Relaxed point defects in Ca2NF (I41/amd)

Each is one defect in a periodic cell, named by the atoms that it adds and removes. Nearby atoms may have rearranged, and its site needn't be the most stable one. Unless it was free, the lattice is the bulk crystal's, which may come from another functional.

Ca in place of one N atom (Ca33F16N15, charge +5), loosely relaxed in r2SCAN:
64
Lattice="-9.7562 0 0 0 -9.7562 0 -4.8781 -4.8781 10.2801" pbc="T T T"
N -4.868 -4.844 0.003
Ca -9.758 -7.166 0.228
Ca -4.881 -7.238 0.201
N -9.761 -4.903 0.205
Ca -4.957 -2.462 0.17
F -7.387 -2.37 0.177
Ca -9.638 -2.754 0.576
F -7.37 -9.808 2.392
F -2.393 -9.808 2.402
Ca -4.884 -9.719 2.351
Ca -4.864 -4.878 2.386
N -9.766 -7.471 2.523
N -4.879 -7.343 2.506
N -4.845 -2.383 2.452
Ca -9.761 -5.009 2.59
F -7.339 -4.892 2.706
Ca -9.758 -9.797 2.83
Ca -2.465 -7.353 2.783
Ca -7.305 -7.35 2.773
F -2.411 -4.895 2.772
Ca -7.307 -2.477 2.833
N -9.765 -2.436 2.76
Ca -2.441 -2.478 2.872
Ca -4.893 -2.226 4.677
F -4.895 -4.924 4.821
F -4.89 -9.706 4.94
Ca -4.897 -7.341 4.901
Ca -9.774 -7.38 5.001
N -7.381 -7.33 5.133
Ca -9.749 -2.481 5.124
F -9.782 -9.818 5.196
N -12.173 -7.338 5.152
Ca -12.212 -4.952 5.271
F -9.777 -4.908 5.313
Ca -7.319 -4.921 5.28
N -7.214 -2.493 5.251
N -2.591 -2.538 5.314
Ca -7.28 -9.765 5.425
Ca -12.264 -9.773 5.459
Ca -4.849 -3.93 6.838
F -4.922 -7.542 7.399
Ca -7.377 -7.388 7.454
Ca -12.233 -7.338 7.48
Ca -7.361 -12.125 7.632
F -9.784 -7.235 7.649
F -9.772 -12.267 7.657
Ca -12.166 -12.123 7.677
N -12.212 -9.734 7.799
N -7.329 -9.741 7.769
Ca -9.686 -4.884 7.841
N -6.936 -4.853 7.824
Ca -9.766 -9.707 7.936
Ca -4.889 -9.731 8.03
N -12.808 -4.929 7.954
F -4.913 -11.973 8.163
Ca -5.112 -5.829 8.723
Ca -12.153 -9.772 10.143
Ca -7.35 -9.736 10.108
F -6.831 -7.031 10.063
N -9.769 -4.858 10.127
Ca -12.034 -14.59 10.195
Ca -7.542 -14.538 10.221
F -12.213 -12.215 10.269
F -7.302 -12.194 10.271

Ca in place of one N atom (Ca33F16N15, charge -1, atomic moments summing to 0.7 μB), loosely relaxed in r2SCAN:
64
Lattice="-9.7562 0 0 0 -9.7562 0 -4.8781 -4.8781 10.2801" pbc="T T T"
N -9.741 -4.812 0.059
Ca -4.885 -7.292 0.221
Ca -9.766 -7.181 0.259
Ca -8.496 -2.877 0.366
Ca -4.911 -2.415 0.357
Ca -1.031 -1.983 0.515
Ca -4.896 -9.732 2.364
Ca -4.967 -4.837 2.356
N -4.905 -7.284 2.531
Ca -9.761 -4.851 2.452
Ca -9.691 -9.697 2.553
N -9.751 -7.301 2.558
F -2.456 -4.82 2.635
N -9.786 -2.425 2.578
N -4.877 -2.416 2.743
Ca -7.327 -7.292 2.835
Ca -2.455 -7.314 2.759
F -7.262 -9.663 3.043
F -7.34 -4.936 3.001
Ca -2.54 -2.358 2.981
Ca -7.258 -2.348 2.963
F -2.574 -9.659 3.074
Ca -4.896 -7.292 4.885
Ca -9.771 -7.267 4.966
Ca -9.762 -2.411 5.018
Ca -4.894 -12.151 5.097
F -9.763 -9.726 5.123
N -7.356 -7.288 5.132
N -2.43 -7.24 5.051
F -9.779 -4.833 5.139
N -7.346 -12.156 5.24
N -12.19 -12.149 5.216
F -4.886 -9.718 5.211
F -4.904 -4.848 5.195
Ca -7.334 -4.852 5.327
Ca -12.231 -4.837 5.258
Ca -12.22 -9.713 5.353
Ca -7.297 -9.707 5.379
F -4.896 -7.337 7.164
Ca -12.259 -7.276 7.367
F -9.753 -7.288 7.401
Ca -12.219 -12.186 7.494
Ca -7.324 -12.147 7.529
Ca -7.302 -7.288 7.455
F -9.777 -12.169 7.619
F -4.888 -12.13 7.637
N -12.252 -4.815 7.58
N -12.212 -9.736 7.689
N -7.306 -9.748 7.709
N -7.335 -4.846 7.668
Ca -4.904 -4.957 7.765
Ca -9.813 -4.907 7.785
Ca -9.727 -9.662 7.86
Ca -4.882 -9.635 7.919
F -11.646 -7.176 9.486
F -7.723 -7.426 9.75
Ca -7.558 -14.426 9.929
Ca -12.012 -9.997 9.943
Ca -12.119 -4.879 9.902
Ca -7.345 -9.73 10.019
F -12.221 -12.253 10.146
N -9.805 -14.535 10.209
F -7.341 -12.106 10.193
N -9.722 -9.802 10.245

Ca in place of one N atom (Ca33F16N15, charge -3, atomic moments summing to 0.7 μB), relaxed in r2SCAN:
64
Lattice="-9.7562 0 0 0 -9.7562 0 -4.8781 -4.8781 10.2801" pbc="T T T"
F -7.188 -2.601 0.024
Ca -0.05 -0.052 0.022
N -9.758 -4.891 0.086
Ca -4.892 -7.289 0.181
Ca -4.89 -2.471 0.179
Ca -9.74 -7.159 0.391
Ca -9.737 -2.642 0.382
Ca -4.887 -9.76 2.33
Ca -4.893 -4.881 2.343
N -4.882 -7.325 2.512
Ca -9.763 -4.883 2.522
N -4.877 -2.437 2.508
F -7.321 -4.885 2.595
F -2.461 -4.879 2.589
N -9.766 -2.497 2.734
Ca -9.789 -9.744 2.806
Ca -7.352 -7.444 2.768
Ca -2.424 -7.417 2.765
N -9.769 -7.257 2.755
Ca -7.348 -2.323 2.755
Ca -2.422 -2.349 2.756
F -2.661 -9.759 3.124
F -7.064 -9.761 3.176
Ca -4.892 -2.405 4.848
Ca -4.893 -7.364 4.857
F -4.887 -4.884 5.005
F -4.881 -9.757 5.14
Ca -9.767 -7.295 5.062
N -7.334 -7.321 5.144
N -2.444 -7.319 5.133
F -9.762 -4.879 5.135
Ca -9.765 -2.463 5.052
N -7.335 -2.457 5.137
N -2.442 -2.452 5.129
Ca -12.181 -4.885 5.213
Ca -7.343 -4.886 5.223
F -9.764 -9.761 5.27
Ca -12.244 -9.769 5.417
Ca -7.287 -9.77 5.43
F -4.882 -11.939 7.108
F -4.886 -7.531 7.149
Ca -12.321 -12.222 7.513
Ca -7.202 -12.224 7.519
Ca -12.296 -7.296 7.501
Ca -7.234 -7.294 7.517
N -12.139 -4.885 7.517
N -7.381 -4.886 7.537
Ca -4.871 -4.914 7.479
F -9.765 -12.194 7.68
F -9.761 -7.335 7.678
Ca -9.763 -4.882 7.746
N -7.317 -9.751 7.766
N -12.205 -9.748 7.758
Ca -9.761 -9.768 7.927
Ca -4.883 -9.758 7.936
Ca -12.04 -4.863 9.877
Ca -7.518 -4.856 9.889
Ca -12.169 -9.767 10.087
Ca -7.354 -9.768 10.093
F -12.053 -12.055 10.234
F -7.482 -12.066 10.243
N -9.77 -4.878 10.18
N -9.764 -9.76 10.276
F -7.47 -7.468 10.263

Ca in place of one N atom (Ca33F16N15, charge +2, atomic moments summing to 0.4 μB), relaxed in r2SCAN:
64
Lattice="-9.7562 0 0 0 -9.7562 0 -4.8781 -4.8781 10.2801" pbc="T T T"
N -4.878 -4.894 0.003
Ca -4.879 -7.299 0.231
N -9.753 -4.819 0.238
Ca -4.869 -2.487 0.168
F -7.333 -7.328 0.332
Ca -9.756 -2.504 0.262
F -2.467 -7.32 0.411
Ca -9.781 -7.078 0.624
Ca -4.874 -9.795 2.317
Ca -4.876 -4.873 2.377
N -4.893 -7.357 2.507
N -4.873 -2.426 2.467
Ca -9.76 -9.727 2.616
F -7.308 -9.723 2.603
Ca -9.752 -4.757 2.567
N -9.756 -2.352 2.61
F -2.453 -9.717 2.7
F -7.314 -4.871 2.717
F -2.438 -4.868 2.747
Ca -7.331 -7.291 2.83
Ca -7.322 -2.412 2.761
Ca -2.431 -2.405 2.768
N -9.77 -7.277 2.878
Ca -2.448 -7.291 2.861
Ca -4.905 -7.564 4.691
F -4.88 -4.836 4.83
Ca -4.878 -2.43 4.819
F -4.886 -9.827 4.866
Ca -9.748 -2.365 4.973
Ca -9.745 -7.309 5.14
N -12.154 -2.431 5.1
N -7.347 -2.431 5.095
F -9.764 -9.709 5.186
N -7.193 -7.265 5.285
N -2.622 -7.243 5.324
Ca -12.153 -4.831 5.269
Ca -7.323 -4.846 5.301
Ca -7.288 -9.752 5.375
Ca -12.239 -9.746 5.373
F -9.751 -4.861 5.352
Ca -4.787 -5.863 6.822
F -4.85 -11.994 7.08
Ca -12.204 -12.15 7.398
Ca -7.288 -12.146 7.404
F -9.748 -12.257 7.604
Ca -7.33 -7.393 7.647
N -7.332 -9.775 7.746
Ca -12.15 -7.42 7.668
F -9.752 -7.265 7.7
N -12.178 -9.789 7.762
N -12.534 -4.851 7.768
N -6.932 -4.865 7.752
Ca -9.75 -9.824 7.948
Ca -9.775 -4.854 7.866
Ca -4.881 -9.899 8.097
F -4.868 -7.589 8.131
Ca -4.89 -13.72 8.538
Ca -12.182 -9.794 10.144
Ca -7.327 -9.801 10.128
Ca -12.106 -4.875 10.144
Ca -7.416 -4.862 10.1
F -12.184 -7.295 10.236
F -7.319 -7.289 10.215
N -9.76 -4.88 10.156

Ca in place of one N atom (Ca33F16N15, charge +4, atomic moments summing to 0.3 μB), loosely relaxed in r2SCAN:
64
Lattice="-9.7562 0 0 0 -9.7562 0 -4.8781 -4.8781 10.2801" pbc="T T T"
N -4.872 -4.849 0.003
Ca -4.881 -7.25 0.209
N -9.759 -4.894 0.188
Ca -4.948 -2.457 0.165
F -7.393 -2.387 0.162
Ca -9.769 -7.199 0.264
Ca -9.687 -2.705 0.578
Ca -4.893 -9.714 2.333
F -7.351 -9.798 2.437
F -2.419 -9.802 2.44
Ca -4.865 -4.879 2.385
N -4.882 -7.336 2.518
N -4.85 -2.387 2.45
N -9.766 -7.42 2.583
Ca -9.763 -4.996 2.57
Ca -9.765 -9.783 2.685
F -7.33 -4.886 2.711
Ca -7.313 -7.34 2.793
Ca -2.46 -7.343 2.803
F -2.424 -4.888 2.776
N -9.768 -2.472 2.779
Ca -7.316 -2.474 2.83
Ca -2.439 -2.477 2.89
Ca -4.897 -11.969 4.669
F -4.895 -4.926 4.813
F -4.89 -9.701 4.938
Ca -4.894 -7.338 4.914
Ca -9.769 -7.388 4.989
F -9.778 -9.816 5.139
Ca -9.746 -2.462 5.11
N -12.181 -7.342 5.164
N -7.363 -7.334 5.151
Ca -12.191 -4.95 5.301
F -9.77 -4.9 5.346
Ca -7.328 -4.928 5.29
N -7.203 -2.497 5.251
N -2.604 -2.528 5.312
Ca -12.248 -9.772 5.438
Ca -7.293 -9.766 5.411
Ca -4.842 -3.93 6.814
F -4.91 -7.541 7.459
Ca -7.353 -7.381 7.473
Ca -12.228 -7.341 7.48
Ca -7.354 -12.126 7.63
F -9.765 -12.266 7.659
Ca -12.157 -12.131 7.67
F -9.775 -7.247 7.673
N -12.201 -9.744 7.786
N -7.333 -9.749 7.76
N -6.952 -4.852 7.804
Ca -9.765 -9.711 7.946
N -12.752 -4.921 7.871
Ca -9.676 -4.892 7.859
Ca -4.882 -9.741 8.044
F -4.905 -11.993 8.169
Ca -5.061 -5.755 8.726
Ca -12.169 -9.766 10.142
Ca -7.343 -9.73 10.106
F -6.952 -7.133 10.052
N -9.768 -4.856 10.143
Ca -7.5 -14.57 10.214
Ca -12.069 -4.84 10.164
F -12.213 -12.217 10.265
F -7.312 -12.203 10.276

Ca in place of one N atom (Ca33F16N15, charge -2, atomic moments summing to 0.3 μB), relaxed in r2SCAN:
64
Lattice="-9.7562 0 0 0 -9.7562 0 -4.8781 -4.8781 10.2801" pbc="T T T"
N -9.72 -4.946 0.048
Ca -4.884 -7.272 0.175
Ca -9.794 -7.293 0.29
Ca -8.644 -2.903 0.272
Ca -4.903 -2.418 0.313
Ca -1.021 -1.667 0.614
Ca -4.929 -9.745 2.284
Ca -9.766 -4.851 2.427
Ca -4.926 -4.845 2.365
N -4.902 -7.288 2.495
Ca -9.576 -9.665 2.594
N -9.703 -7.279 2.613
F -2.455 -4.832 2.61
N -9.818 -2.412 2.587
N -4.907 -2.445 2.708
Ca -2.433 -7.434 2.756
Ca -7.301 -7.283 2.861
Ca -7.277 -2.371 2.917
F -7.307 -4.941 2.991
Ca -2.569 -2.297 2.977
F -7.207 -9.662 3.093
F -2.88 -9.688 3.279
Ca -4.867 -7.343 4.86
Ca -9.75 -7.257 4.979
Ca -9.769 -2.413 4.997
Ca -4.911 -12.145 5.061
N -12.156 -7.255 5.062
F -9.771 -4.83 5.139
N -12.188 -12.165 5.226
N -7.36 -12.151 5.224
F -9.753 -9.726 5.164
N -7.324 -7.29 5.156
F -4.891 -4.864 5.16
Ca -12.229 -4.848 5.219
Ca -7.319 -4.85 5.308
Ca -12.197 -9.73 5.427
Ca -7.29 -9.708 5.406
F -4.897 -9.744 5.361
F -4.862 -7.353 7.131
Ca -12.251 -7.274 7.367
F -9.739 -7.285 7.438
Ca -12.23 -12.2 7.51
Ca -7.314 -12.145 7.527
F -4.89 -12.131 7.533
Ca -7.259 -7.277 7.494
N -12.244 -4.834 7.536
F -9.775 -12.153 7.616
N -7.334 -4.842 7.621
N -12.205 -9.737 7.738
N -7.311 -9.735 7.725
Ca -9.807 -4.887 7.745
Ca -4.902 -4.959 7.751
Ca -9.72 -9.664 7.894
Ca -4.878 -9.681 7.917
F -11.698 -7.197 9.511
F -7.654 -7.389 9.811
Ca -7.588 -14.387 9.891
Ca -12.133 -4.877 9.863
Ca -12.033 -9.986 9.998
Ca -7.299 -9.692 10.045
N -9.832 -14.511 10.132
F -12.187 -12.249 10.093
F -7.384 -12.066 10.09
N -9.713 -9.773 10.26

Ca in place of one N atom (Ca33F16N15, charge -4, atomic moments summing to 0.3 μB), loosely relaxed in r2SCAN:
64
Lattice="-9.7562 0 0 0 -9.7562 0 -4.8781 -4.8781 10.2801" pbc="T T T"
F -7.168 -2.608 0
Ca -0.007 -0.007 0.007
N -9.762 -4.883 0.098
Ca -4.889 -7.299 0.171
Ca -4.887 -2.466 0.165
Ca -9.745 -7.169 0.379
Ca -9.749 -2.594 0.386
Ca -4.885 -9.76 2.313
Ca -4.891 -4.881 2.336
N -4.886 -7.322 2.503
Ca -9.763 -4.884 2.509
N -4.883 -2.441 2.495
F -7.315 -4.883 2.585
F -2.463 -4.882 2.576
N -9.767 -2.5 2.744
Ca -7.354 -2.312 2.748
Ca -2.419 -2.331 2.748
Ca -9.778 -9.751 2.79
Ca -7.355 -7.461 2.765
Ca -2.419 -7.441 2.753
N -9.765 -7.27 2.753
F -7.03 -9.763 3.216
F -2.713 -9.762 3.175
Ca -4.889 -7.365 4.843
Ca -4.891 -2.405 4.827
F -4.893 -4.882 4.99
Ca -9.767 -2.468 5.049
F -4.883 -9.758 5.141
Ca -9.766 -7.3 5.054
N -7.334 -7.317 5.148
N -2.44 -7.313 5.138
F -9.764 -4.882 5.14
N -7.335 -2.457 5.141
N -2.44 -2.453 5.133
Ca -12.183 -4.882 5.214
Ca -7.347 -4.885 5.218
F -9.762 -9.768 5.286
Ca -12.245 -9.765 5.429
Ca -7.288 -9.768 5.446
F -4.883 -11.902 7.062
F -4.889 -7.58 7.102
Ca -12.341 -12.228 7.525
Ca -7.188 -12.233 7.533
Ca -12.32 -7.295 7.521
Ca -7.215 -7.297 7.531
N -12.153 -4.884 7.515
N -7.379 -4.89 7.523
Ca -4.876 -4.903 7.487
F -9.764 -12.189 7.687
F -9.765 -7.337 7.687
N -12.205 -9.753 7.764
N -7.323 -9.76 7.776
Ca -9.763 -4.879 7.766
Ca -9.764 -9.766 7.94
Ca -4.886 -9.756 7.959
Ca -12.046 -4.869 9.885
Ca -7.474 -4.864 9.881
Ca -12.178 -9.762 10.094
Ca -7.347 -9.764 10.104
F -12.049 -12.05 10.233
N -9.763 -4.882 10.174
F -7.491 -12.046 10.273
N -9.768 -9.765 10.278
F -7.49 -7.486 10.263
